Relaxed structures from a DFT study of F in place of O at the 180° domain wall on (11-20) in R3c LiNbO3

They can include metastable forms and reference structures, such as a clean host or a free molecule. Learned potentials proposed many of the starting structures, and made any amorphous part.

The defect with the wall at one place (FLi44Nb44O131, charge +1), relaxed in r2SCAN+rVV10:
220
Lattice="9.2254 2.9541 0 -9.2254 5.9081 0 4.6119 1.4767 28.1051" pbc="T T T"
O -1.55 2.257 0.29
O 3.069 4.896 0.339
O -6.163 5.21 0.289
O -1.545 7.85 0.337
O 3.157 2.043 0.621
O -1.456 4.997 0.622
Nb 4.109 3.534 1.246
Nb -0.506 6.491 1.244
Nb -2.805 3.519 1.303
Li 0.191 3.567 1.32
Li 7.07 3.58 1.292
Nb -7.418 6.475 1.303
Li -4.419 6.521 1.319
Li 2.456 6.535 1.292
O 5.483 4.98 1.952
O 0.87 7.935 1.951
O 5.457 2.268 2.204
O 0.845 5.223 2.204
O 0.877 1.927 2.257
O -3.735 4.882 2.257
O -1.419 3.402 2.82
O -6.032 6.357 2.819
O 3.191 3.761 2.924
O -1.422 6.715 2.923
O 7.782 3.512 3.163
O 3.169 6.467 3.162
Nb -0.532 2.046 3.828
Li 2.492 2.088 3.812
Nb -5.145 5 3.826
Li -2.12 5.041 3.809
Nb 1.774 4.998 3.829
Li 4.765 4.985 3.825
Li 0.152 7.94 3.826
Nb -2.839 7.952 3.831
O 0.885 3.488 4.495
O -3.729 6.443 4.497
O 0.869 0.772 4.728
O -3.746 3.726 4.725
O 5.506 3.393 4.834
O 0.893 6.345 4.834
O 3.197 4.89 5.398
O -1.415 7.843 5.397
O -1.426 2.273 5.472
O -6.038 5.226 5.471
O 3.178 2.024 5.722
O -1.436 4.978 5.718
Nb 1.755 0.59 6.38
Nb -2.863 3.547 6.377
Li 0.158 3.548 6.369
Nb 4.071 3.543 6.372
Li 7.07 3.552 6.362
Li -4.46 6.498 6.378
Nb -0.541 6.494 6.371
Li 2.46 6.505 6.372
O 5.496 4.981 7.049
O 0.885 7.932 7.047
O 5.486 2.253 7.291
O 0.876 5.207 7.295
O 0.868 1.93 7.373
O -3.747 4.878 7.378
O -1.44 3.426 7.953
O 3.188 3.743 8.031
O -6.048 6.365 7.957
O -1.42 6.7 8.03
O 7.783 3.518 8.267
O 3.181 6.463 8.284
Nb -0.566 2.087 8.918
Li 2.465 2.089 8.91
Nb 6.378 2.068 8.93
Nb -5.17 5.029 8.938
Li -2.161 5.044 8.939
Nb 1.761 5.013 8.937
Li 4.76 5.021 8.944
Li 0.137 7.959 8.921
O 0.872 3.494 9.605
O -3.73 6.452 9.596
O 10.071 3.728 9.823
O 5.496 3.404 9.934
O 0.887 6.364 9.928
O 5.478 6.705 9.875
O 3.196 4.877 10.494
O -1.415 7.836 10.491
O 7.778 5.219 10.593
O 3.177 8.192 10.612
O 3.159 2.022 10.823
O -1.437 4.979 10.841
Nb 10.949 3.548 11.444
Li -4.404 6.533 11.446
Nb 4.066 3.527 11.484
Li 7.058 3.514 11.485
Li 0.179 3.575 11.511
Nb -0.533 6.49 11.479
Li 2.457 6.479 11.487
Nb 6.386 6.469 11.498
O 5.469 4.988 12.169
O 0.862 7.963 12.162
O 5.474 2.271 12.406
O 0.886 5.257 12.404
O 0.845 1.931 12.493
O -3.754 4.877 12.53
O -1.446 3.422 13.084
O 3.146 3.776 13.117
O -6.097 6.441 13.081
O -1.462 6.724 13.117
O 7.752 3.518 13.388
O 3.173 6.504 13.392
Nb 4.043 8.076 13.946
Li 2.42 2.165 14.015
Li 4.686 5.008 13.998
Nb 8.699 5.007 14.039
Li -2.07 5.076 14
Li 0.13 8.018 14.031
Nb 6.403 2.059 14.077
Nb 1.781 5.044 14.088
O 0.847 3.532 14.699
O -3.765 6.433 14.7
O 5.348 3.408 14.982
O 9.95 3.752 15.042
O 0.728 6.38 14.993
F 5.354 6.605 14.984
O 3.092 4.877 15.61
O -1.558 7.8 15.626
O 7.659 5.199 15.685
O 3.102 8.136 15.655
O -1.673 5.048 15.949
O 2.967 2.125 15.951
Li 8.282 3.537 16.627
Nb 4.318 3.599 16.626
Nb -0.308 6.55 16.645
Nb 2.03 9.482 16.573
Li 1.32 3.544 16.665
Li -3.296 6.493 16.65
Li 3.62 6.498 16.651
Nb 6.704 6.524 16.736
O 5.292 5.1 17.267
O 0.656 8.032 17.277
O 5.263 7.763 17.499
O 5.25 2.245 17.579
O 9.898 4.836 17.555
O 0.623 5.181 17.589
O 2.939 3.731 18.14
O -1.685 6.678 18.151
O 2.951 9.263 18.241
O 7.606 6.374 18.313
O 7.56 3.64 18.502
O 2.94 6.569 18.502
Li 3.639 2.09 19.148
Nb 6.651 2.136 19.171
Li 5.941 5.031 19.221
Nb 9.015 5.018 19.218
Li -0.925 5.091 19.199
Nb 2.038 5.071 19.175
Li 1.377 7.996 19.164
Nb 4.352 8.016 19.175
O 0.664 3.594 19.848
O -3.965 6.565 19.81
O 5.239 3.368 20.06
O 0.625 6.322 20.061
O 5.248 6.669 20.15
O 9.875 3.672 20.169
O 7.561 5.182 20.734
O 2.958 8.138 20.735
O 2.954 4.859 20.793
O -1.662 7.817 20.789
O 2.941 2.127 21.05
O -1.673 5.093 21.052
Li 1.37 3.561 21.747
Nb 4.357 3.568 21.744
Li 8.277 3.566 21.742
Li -3.244 6.516 21.731
Nb -0.249 6.527 21.745
Li 3.68 6.524 21.721
Nb 6.677 6.533 21.724
Nb 2.079 9.477 21.746
O 5.259 5.084 22.377
O 0.653 8.037 22.391
O 9.867 4.834 22.631
O 5.253 7.795 22.633
O 5.246 2.222 22.696
O 0.634 5.178 22.696
O 2.934 3.72 23.257
O -1.677 6.677 23.257
O 7.574 6.34 23.368
O 2.968 9.298 23.385
O 7.557 3.621 23.604
O 2.949 6.575 23.602
Li 3.678 2.13 24.284
Li 5.955 5.021 24.295
Li -0.938 5.08 24.277
Nb 2.057 5.077 24.283
Nb 8.973 5.063 24.284
Nb -2.558 8.026 24.284
Li 1.338 7.975 24.306
Nb 4.367 8.012 24.29
O 0.668 3.596 24.935
O -3.941 6.547 24.941
O 5.256 3.341 25.173
O 0.645 6.295 25.174
O 9.867 3.707 25.28
O 5.257 6.655 25.28
O 7.571 5.179 25.84
O 2.957 8.131 25.842
O 2.999 4.839 25.892
O -1.613 7.792 25.892
O 12.194 5.08 26.148
O 7.582 8.033 26.147
Li 1.38 3.521 26.812
Li 8.262 3.541 26.783
Li -3.231 6.474 26.815
Li 3.649 6.494 26.787
Nb 6.644 6.545 26.811
Nb 2.029 9.499 26.806
Nb 4.343 3.564 26.87
Nb -0.272 6.517 26.871
O 5.298 5.058 27.478
O 0.684 8.013 27.477
O 5.391 2.207 27.76
O 10.004 4.844 27.808
O 0.778 5.161 27.761
O 5.392 7.797 27.807

The defect with the wall at one place (FLi44Nb44O131, charge +1), relaxed in r2SCAN+rVV10:
220
Lattice="9.2254 2.9541 0 -9.2254 5.9081 0 4.6119 1.4767 28.1051" pbc="T T T"
O -1.554 2.258 0.292
O 3.073 4.894 0.339
O -6.167 5.21 0.292
O -1.543 7.848 0.335
O 3.157 2.044 0.622
O -1.456 4.998 0.623
Nb -0.507 6.489 1.25
Nb -2.807 3.518 1.302
Nb 4.109 3.53 1.253
Li 0.189 3.566 1.323
Li 7.074 3.58 1.294
Nb -7.42 6.474 1.302
Li -4.421 6.518 1.321
Li 2.458 6.535 1.297
O 5.482 4.979 1.954
O 0.868 7.934 1.952
O 5.459 2.268 2.204
O 0.846 5.224 2.204
O 0.879 1.929 2.259
O -3.733 4.882 2.259
O -1.418 3.401 2.82
O -6.031 6.355 2.819
O 3.19 3.759 2.925
O -1.423 6.713 2.924
O 7.784 3.509 3.164
O 3.17 6.463 3.165
Nb -0.531 2.045 3.827
Nb 6.386 2.046 3.835
Li 2.489 2.084 3.813
Nb -5.143 5 3.826
Li -2.123 5.037 3.81
Nb 1.772 5 3.833
Li 4.766 4.989 3.828
Li 0.154 7.943 3.828
O 0.884 3.49 4.497
O -3.729 6.445 4.498
O 0.873 0.772 4.727
O -3.742 3.727 4.726
O 5.504 3.393 4.835
O 0.89 6.346 4.835
O 3.195 4.89 5.401
O -1.418 7.844 5.4
O -1.423 2.27 5.471
O -6.035 5.224 5.471
O 3.18 2.026 5.722
O -1.434 4.98 5.719
Nb 1.758 0.59 6.38
Nb -2.858 3.545 6.38
Li 0.154 3.543 6.374
Nb 4.069 3.545 6.376
Li 7.073 3.555 6.369
Li -4.463 6.495 6.381
Nb -0.543 6.496 6.374
Li 2.462 6.508 6.375
O 5.499 4.977 7.049
O 0.887 7.929 7.046
O 5.484 2.252 7.296
O 0.873 5.206 7.297
O 0.875 1.929 7.369
O -3.739 4.878 7.375
O -1.432 3.419 7.947
O 3.192 3.744 8.039
O -6.041 6.362 7.951
O -1.418 6.7 8.038
O 7.786 3.508 8.273
O 3.182 6.456 8.286
Nb -0.56 2.078 8.924
Li 2.469 2.081 8.918
Nb 6.375 2.065 8.93
Nb -5.166 5.026 8.938
Li -2.152 5.034 8.94
Nb 1.759 5.013 8.934
Li 4.773 5.021 8.938
Li 0.152 7.964 8.921
O 0.879 3.494 9.603
O -3.725 6.448 9.599
O 10.087 3.726 9.821
O 5.496 3.398 9.944
O 0.885 6.358 9.937
O 5.486 6.694 9.862
O 3.189 4.881 10.515
O -1.422 7.841 10.512
O 7.79 5.218 10.585
O 3.188 8.186 10.601
O 3.176 2.024 10.831
O -1.429 4.983 10.845
Nb 4.067 3.542 11.483
Li 7.074 3.545 11.49
Li 0.152 3.554 11.501
Nb 10.954 3.558 11.459
Li -4.439 6.504 11.458
Nb -0.536 6.504 11.48
Li 2.468 6.508 11.488
Nb 6.375 6.486 11.501
O 5.494 4.971 12.171
O 0.882 7.946 12.162
O 5.489 2.246 12.42
O 0.894 5.23 12.41
O 0.859 1.935 12.471
O -3.733 4.873 12.517
O -1.421 3.405 13.061
O -6.07 6.409 13.063
O 3.191 3.743 13.152
O -1.42 6.695 13.152
O 7.783 3.499 13.397
O 3.2 6.476 13.39
Li -2.107 5.027 14.017
Nb 1.788 5.015 14.047
Li 4.753 4.988 14.046
Nb -2.83 7.938 14.049
Nb 4.026 8.05 13.994
Li 2.413 2.091 14.062
Nb 8.68 5.006 14.054
Li 0.179 7.993 14.068
O 0.878 3.515 14.706
O -3.733 6.411 14.715
F 5.476 6.634 14.93
O 10.09 3.775 14.969
O 5.496 3.384 15.055
O 0.879 6.351 15.064
O 3.201 4.898 15.614
O -1.435 7.829 15.624
O 7.746 5.259 15.69
O 3.156 8.189 15.665
O 3.153 2.043 15.933
O -1.489 4.984 15.914
Nb 4.119 3.522 16.579
Nb 11.014 3.546 16.649
Li 0.298 3.576 16.579
Li 7.097 3.564 16.552
Li -4.465 6.53 16.588
Nb -0.502 6.469 16.589
Li 2.521 6.531 16.552
Nb 6.538 6.508 16.814
O 5.479 5.022 17.243
O 0.841 7.95 17.254
O 5.338 7.84 17.516
O 5.359 2.277 17.584
O 9.947 4.887 17.563
O 0.721 5.206 17.593
O 3.071 3.707 18.213
O -1.544 6.662 18.219
O 3.074 9.288 18.177
O 7.68 6.393 18.253
O 7.578 3.624 18.516
O 2.961 6.553 18.511
Nb 2.032 5.051 19.145
Nb -2.587 8.018 19.143
Li 3.68 2.071 19.184
Li -0.873 5.068 19.226
Li 1.349 7.934 19.208
Nb 4.316 8.028 19.196
Li 5.898 4.986 19.252
Nb 8.977 5.003 19.263
O 0.669 3.577 19.845
O -3.944 6.554 19.826
O 5.269 3.345 20.097
O 9.887 3.655 20.149
O 0.66 6.299 20.095
O 5.257 6.657 20.134
O 7.564 5.188 20.715
O 2.955 8.147 20.718
O 2.949 4.835 20.803
O -1.658 7.799 20.802
O 2.948 2.117 21.051
O -1.659 5.083 21.051
Li 8.237 3.547 21.749
Li 1.369 3.591 21.745
Nb 4.348 3.583 21.746
Li -3.242 6.55 21.734
Nb -0.258 6.546 21.744
Li 3.647 6.51 21.712
Nb 6.652 6.56 21.726
Nb 2.067 9.497 21.764
O 5.259 5.089 22.383
O 0.657 8.043 22.399
O 9.864 4.834 22.619
O 5.255 7.799 22.626
O 5.232 2.228 22.718
O 0.621 5.187 22.715
O 2.924 3.713 23.269
O -1.685 6.671 23.268
O 7.571 6.332 23.354
O 2.972 9.298 23.382
O 7.556 3.618 23.606
O 2.95 6.575 23.6
Li 3.687 2.134 24.282
Li 5.958 5.018 24.294
Li -0.933 5.079 24.27
Nb 2.049 5.077 24.277
Nb 8.965 5.064 24.288
Nb -2.565 8.024 24.282
Li 1.337 7.972 24.313
Nb 4.364 8.006 24.301
O 0.659 3.594 24.936
O -3.946 6.542 24.947
O 5.255 3.345 25.181
O 0.645 6.3 25.181
O 9.868 3.708 25.274
O 5.259 6.652 25.276
O 7.571 5.18 25.834
O 2.957 8.132 25.836
O 2.99 4.838 25.894
O -1.622 7.791 25.897
O 12.194 5.079 26.147
O 7.582 8.03 26.146
Li 1.378 3.527 26.812
Li 8.254 3.541 26.783
Li -3.232 6.48 26.818
Li 3.638 6.493 26.789
Nb 6.645 6.548 26.819
Nb 2.026 9.505 26.81
Nb 4.338 3.57 26.868
Nb -0.276 6.523 26.869
O 5.297 5.061 27.479
O 0.683 8.015 27.477
O 5.385 2.211 27.764
O 10.007 4.843 27.806
O 0.773 5.164 27.765
O 5.394 7.795 27.804
